Relaxed surfaces of SrPd (Cmcm)

Miller indices refer to the conventional cell with roughly a = 4.2 Å, b = 11.3 Å, c = 4.5 Å. A slab's termination, or an adsorbate's site, needn't be the most stable one. Unless it was free, the lattice is the bulk crystal's, which may come from another functional.

A (010) slab (6 Pd and 6 Sr atoms), relaxed in r2SCAN:
12
Lattice="4.2439 0 0 0 4.514 0 0 0 29.8845" pbc="T T F"
Sr 0 1.128 7.679
Pd 2.122 3.385 8.532
Pd 2.122 1.128 10.062
Sr 0 3.385 10.855
Sr 2.122 1.128 13.368
Pd 0 3.385 14.135
Pd 0 1.128 15.749
Sr 2.122 3.385 16.517
Sr 0 1.128 19.03
Pd 2.122 3.385 19.822
Pd 2.122 1.128 21.352
Sr 0 3.385 22.205
